Relaxed crystal structures

SiTe (Cmc21), relaxed in vdW-DF3-opt2:
{"group": "Cmc2_1", "cell": {"a": 3.875, "b": 14.193, "c": 4.066}, "sites": [["Si", "4a", 0, 0.0429, 0], ["Te", "4a", 0, 0.3451, 0.3642]]}

SiTe (R3m), relaxed in vdW-DF3-opt2:
{"group": "R3m", "cell": {"a": 4.092, "c": 10.344}, "sites": [["Si", "3a", 0, 0, 0], ["Te", "3a", 0, 0, 0.4743]]}

MgCdTe2 (P-4m2), relaxed in vdW-DF3-opt2:
{"group": "P-4m2", "cell": {"a": 4.606, "c": 6.472}, "sites": [["Mg", "1a", 0, 0, 0], ["Cd", "1c", 0.5, 0.5, 0.5], ["Te", "2g", 0, 0.5, 0.2445]]}

Cd4BeTe5 (I-4), relaxed in vdW-DF3-opt2:
{"group": "I-4", "cell": {"a": 10.009, "c": 6.37}, "sites": [["Cd", "8g", 0.1025, 0.2913, 0.4996], ["Be", "2a", 0, 0, 0], ["Te", "2c", 0, 0.5, 0.25], ["Te", "8g", 0.0872, 0.8176, 0.7809]]}

InSbTe3 (R3m), relaxed in vdW-DF3-opt2:
{"group": "R3m", "cell": {"a": 4.311, "c": 29.553}, "sites": [["In", "3a", 0, 0, 0], ["Sb", "3a", 0, 0, 0.2014], ["Te", "3a", 0, 0, 0.3851], ["Te", "3a", 0, 0, 0.6025], ["Te", "3a", 0, 0, 0.8107]]}

MgZn2Te3 (Cc), relaxed in vdW-DF3-opt2:
{"group": "Cc", "cell": {"a": 7.636, "b": 13.26, "c": 7.618, "beta": 109.28}, "sites": [["Mg", "4a", 0, 0.0856, 0], ["Zn", "4a", 0.0006, 0.2535, 0.4997], ["Zn", "4a", 0.0013, 0.417, -0.0002], ["Te", "4a", 0.3687, 0.4099, 0.1145], ["Te", "4a", 0.3706, 0.2425, 0.6287], ["Te", "4a", 0.3871, 0.0821, 0.1296]]}

MgTe (F-43m), relaxed in vdW-DF3-opt2:
{"group": "F-43m", "cell": {"a": 6.47}, "sites": [["Mg", "4a", 0, 0, 0], ["Te", "4c", 0.25, 0.25, 0.25]]}
